Relaxed structures: Fm-3m CaF2(111) on Pnnm RuSb2(010)

3 cells of CaF2(111) on 2 of RuSb2(010), with [11-2] along [001]; the film is strained by +3.5% and −3.7% in the plane and +0.4% along its normal. The learned potential PET-MAD placed the film on the substrate, for up to three pairs of terminations. DFT then relaxed up to 6 Å on each side of the interface, with the rest of the substrate held and the rest of the film rigid, and the same atoms of each slab alone.

The interface (18 Ca, 36 F, 14 Ru and 28 Sb atoms), relaxed in r2SCAN+rVV10:
96
Lattice="-6.4025 0 0 -3.2012 -5.9599 0 0 0 56" pbc="T T F"
Sb -4.803 -1.86 7.009
Sb -1.602 -1.86 7.009
Ru -6.401 -0.085 8.147
Ru -3.2 -0.085 8.147
Sb -8 -4.083 8.923
Sb -4.799 -4.083 8.923
Sb -6.404 -1.098 10.451
Sb -3.203 -1.098 10.451
Ru -8.006 -2.99 11.366
Ru -4.805 -2.99 11.366
Sb -6.403 -4.875 12.318
Sb -3.201 -4.875 12.318
Sb -4.802 -1.895 13.77
Sb -1.601 -1.895 13.77
Ru -3.201 0 14.718
Ru 0 0 14.718
Sb -8.003 -4.065 15.666
Sb -4.802 -4.065 15.666
Sb -6.403 -1.085 17.118
Sb -3.201 -1.085 17.118
Ru -4.802 -2.98 18.066
Ru -1.601 -2.98 18.066
Sb -6.403 -4.875 19.014
Sb -3.201 -4.875 19.014
Sb -4.802 -1.895 20.466
Sb -1.601 -1.895 20.466
Ru -3.201 0 21.414
Ru 0 0 21.414
Sb -8.003 -4.065 22.362
Sb -4.802 -4.065 22.362
Sb -6.403 -1.085 23.814
Sb -3.201 -1.085 23.814
Ru -4.801 -2.97 24.763
Ru -1.602 -2.968 24.76
Sb -3.201 -4.852 25.685
Sb -6.405 -4.847 25.7
Sb -4.799 -1.89 27.188
Sb -1.61 -1.893 27.185
Ru -6.407 -5.879 27.985
Ru -3.204 -5.902 27.958
Sb -8.024 -4.086 29.093
Sb -4.785 -4.096 29.086
F -3.143 -0.997 31.623
F -3.126 -5.065 31.759
F -6.32 -2.948 31.779
Ca -5.265 -4.99 32.518
Ca -2.06 -2.994 32.493
Ca -5.254 -1.022 32.533
F -7.407 -4.991 33.3
F -4.19 -3 33.297
F -1.056 -1.016 33.314
F -5.197 -4.976 34.844
F -1.994 -3.009 34.84
F -5.202 -1.017 34.84
Ca -7.351 -4.982 35.632
Ca -4.145 -3.003 35.633
Ca -0.952 -1.016 35.633
F -3.1 -4.99 36.421
F -6.3 -2.998 36.422
F -3.103 -1.013 36.417
F -7.281 -4.985 37.973
F -4.08 -2.999 37.973
F -0.879 -1.012 37.973
Ca -3.038 -4.986 38.765
Ca -6.239 -2.999 38.765
Ca -3.038 -1.013 38.765
F -5.197 -4.986 39.558
F -1.996 -3 39.558
F -5.197 -1.013 39.558
F -3.013 -4.985 41.119
F -6.214 -2.999 41.119
F -3.013 -1.012 41.119
Ca -5.172 -4.986 41.912
Ca -1.971 -2.999 41.912
Ca -5.172 -1.013 41.912
F -7.331 -4.986 42.704
F -4.13 -3 42.704
F -0.928 -1.013 42.704
F -5.101 -4.987 44.264
F -1.9 -3 44.264
F -5.101 -1.014 44.264
Ca -7.254 -4.986 45.063
Ca -4.053 -3 45.063
Ca -0.852 -1.013 45.063
F -3.002 -4.987 45.854
F -6.204 -3 45.854
F -3.002 -1.013 45.854
F -7.179 -4.984 47.391
F -3.977 -2.998 47.391
F -0.776 -1.011 47.391
Ca -2.934 -4.987 48.188
Ca -6.135 -3 48.188
Ca -2.934 -1.013 48.188
F -5.066 -4.981 49.008
F -1.865 -2.995 49.008
F -5.066 -1.008 49.008

The strained slab of Fm-3m CaF2(111) alone (18 Ca and 36 F atoms), relaxed in r2SCAN+rVV10:
54
Lattice="-6.4025 0 0 -3.2012 -5.9599 0 0 0 30.72" pbc="T T F"
F -3.137 -4.979 6.717
F -6.338 -2.993 6.717
F -3.137 -1.006 6.717
Ca -5.27 -4.979 7.521
Ca -2.068 -2.993 7.521
Ca -5.27 -1.006 7.522
F -7.426 -4.979 8.317
F -4.225 -2.992 8.317
F -1.023 -1.006 8.317
F -5.203 -4.978 9.851
F -2.002 -2.992 9.851
F -5.203 -1.005 9.852
Ca -7.355 -4.978 10.648
Ca -4.154 -2.991 10.648
Ca -0.953 -1.005 10.648
F -3.105 -4.978 11.439
F -6.306 -2.991 11.439
F -3.105 -1.005 11.439
F -7.281 -4.976 12.995
F -4.08 -2.99 12.995
F -0.879 -1.003 12.995
Ca -3.038 -4.977 13.787
Ca -6.239 -2.99 13.787
Ca -3.038 -1.004 13.787
F -5.197 -4.977 14.58
F -1.996 -2.99 14.58
F -5.197 -1.004 14.58
F -3.013 -4.976 16.142
F -6.214 -2.99 16.142
F -3.013 -1.003 16.142
Ca -5.173 -4.977 16.934
Ca -1.971 -2.99 16.934
Ca -5.173 -1.004 16.934
F -7.331 -4.977 17.727
F -4.13 -2.99 17.727
F -0.929 -1.004 17.727
F -5.101 -4.978 19.287
F -1.9 -2.991 19.287
F -5.101 -1.004 19.287
Ca -7.255 -4.977 20.085
Ca -4.053 -2.99 20.085
Ca -0.852 -1.004 20.085
F -3.003 -4.977 20.876
F -6.204 -2.991 20.876
F -3.003 -1.004 20.876
F -7.179 -4.975 22.413
F -3.978 -2.988 22.413
F -0.776 -1.002 22.413
Ca -2.934 -4.977 23.21
Ca -6.135 -2.991 23.21
Ca -2.934 -1.004 23.21
F -5.066 -4.972 24.03
F -1.865 -2.986 24.03
F -5.066 -0.999 24.03
